Relaxed crystal structures

Tl2ZrSe3 (P21/m), relaxed in r2SCAN:
{"group": "P2_1/m", "cell": {"a": 8.173, "b": 3.947, "c": 10.81, "beta": 96.82}, "sites": [["Zr", "2e", 0.0907, 0.25, 0.1652], ["Tl", "2e", 0.4364, 0.25, 0.8418], ["Tl", "2e", 0.7539, 0.25, 0.5034], ["Se", "2e", 0.3692, 0.25, 0.3082], ["Se", "2e", 0.8076, 0.25, 0.9855], ["Se", "2e", 0.0493, 0.25, 0.7126]]}

Cs2ZrTe3 (Cmcm), relaxed in r2SCAN:
{"group": "Cmcm", "cell": {"a": 13.931, "b": 10.273, "c": 7.706}, "sites": [["Cs", "8g", 0.1527, 0.168, 0.25], ["Zr", "4c", 0, 0.5818, 0.25], ["Te", "4c", 0, 0.8451, 0.25], ["Te", "8e", 0.3588, 0, 0]]}

Rb2ZrTe3 (P21/c), relaxed in r2SCAN:
{"group": "P2_1/c", "cell": {"a": 9.655, "b": 14.637, "c": 7.053, "beta": 106.64}, "sites": [["Rb", "4e", 0.1013, 0.8654, 0.0611], ["Rb", "4e", 0.3426, 0.9581, 0.6655], ["Zr", "4e", 0.7051, 0.7512, 0.1763], ["Te", "4e", 0.7233, 0.9104, 0.9121], ["Te", "4e", 0.9131, 0.6537, -0.0117], ["Te", "4e", 0.4741, 0.6873, 0.8173]]}

CsRbZrTe3 (P21/c), relaxed in r2SCAN:
{"group": "P2_1/c", "cell": {"a": 10.035, "b": 14.834, "c": 6.998, "beta": 110.22}, "sites": [["Rb", "4e", 0.1012, 0.8662, 0.0523], ["Cs", "4e", 0.3384, 0.9494, 0.6693], ["Zr", "4e", 0.7108, 0.7513, 0.1292], ["Te", "4e", 0.7313, 0.9087, 0.8677], ["Te", "4e", 0.9174, 0.6562, 0.9608], ["Te", "4e", 0.4835, 0.6857, 0.7464]]}

Cs2ZrTe3 (P21/c), relaxed in r2SCAN:
{"group": "P2_1/c", "cell": {"a": 10.414, "b": 14.976, "c": 6.997, "beta": 109.48}, "sites": [["Cs", "4e", 0.0943, 0.8671, 0.0541], ["Cs", "4e", 0.3473, 0.9512, 0.6744], ["Zr", "4e", 0.6989, 0.7518, 0.1279], ["Te", "4e", 0.7211, 0.9064, 0.8669], ["Te", "4e", 0.8963, 0.6559, 0.9553], ["Te", "4e", 0.4803, 0.6862, 0.7496]]}

CsTlZrTe3 (P21/c), relaxed in r2SCAN:
{"group": "P2_1/c", "cell": {"a": 9.762, "b": 14.6, "c": 6.911, "beta": 106.83}, "sites": [["Tl", "4e", 0.0658, 0.8563, 0.0288], ["Cs", "4e", 0.3248, 0.9378, 0.6733], ["Zr", "4e", 0.7052, 0.7532, 0.1078], ["Te", "4e", 0.7376, 0.9107, 0.8451], ["Te", "4e", 0.9248, 0.6568, 0.9238], ["Te", "4e", 0.4836, 0.6798, 0.7503]]}

CsInZrTe3 (P21/c), relaxed in r2SCAN:
{"group": "P2_1/c", "cell": {"a": 9.628, "b": 14.645, "c": 6.854, "beta": 105.4}, "sites": [["In", "4e", 0.0525, 0.8507, 0.0267], ["Cs", "4e", 0.3194, 0.9355, 0.6793], ["Zr", "4e", 0.6976, 0.7536, 0.0853], ["Te", "4e", 0.7406, 0.9094, 0.8348], ["Te", "4e", 0.9275, 0.6596, 0.9082], ["Te", "4e", 0.4801, 0.676, 0.7486]]}

CsTlZrTe2Se (P21/c), relaxed in r2SCAN:
{"group": "P2_1/c", "cell": {"a": 9.613, "b": 14.385, "c": 6.853, "beta": 107.37}, "sites": [["Tl", "4e", 0.0691, 0.8521, 0.0747], ["Cs", "4e", 0.3139, 0.9406, 0.6708], ["Zr", "4e", 0.7151, 0.7495, 0.1175], ["Te", "4e", 0.7429, 0.9166, 0.8554], ["Se", "4e", 0.9108, 0.6674, 0.9251], ["Te", "4e", 0.4836, 0.6826, 0.7474]]}

CsRbZrTe3 (Pbcm), relaxed in r2SCAN:
{"group": "Pbcm", "cell": {"a": 13.728, "b": 10.055, "c": 7.706}, "sites": [["Cs", "4d", 0.9017, 0.9152, 0.25], ["Rb", "4d", 0.592, 0.9238, 0.25], ["Zr", "4d", 0.7424, 0.3333, 0.25], ["Te", "4d", 0.74, 0.6015, 0.25], ["Te", "4c", 0.886, 0.25, 0], ["Te", "4c", 0.599, 0.25, 0]]}

CsRbZrTe3 (P21/c), relaxed in r2SCAN:
{"group": "P2_1/c", "cell": {"a": 13.82, "b": 9.973, "c": 7.749, "beta": 88.84}, "sites": [["Cs", "4e", 0.9017, 0.9141, 0.2441], ["Rb", "4e", 0.5886, 0.9214, 0.2215], ["Zr", "4e", 0.7435, 0.333, 0.2662], ["Te", "4e", 0.7397, 0.6025, 0.2959], ["Te", "4e", 0.8861, 0.2572, 0.0075], ["Te", "4e", 0.6021, 0.2717, 1.0055]]}
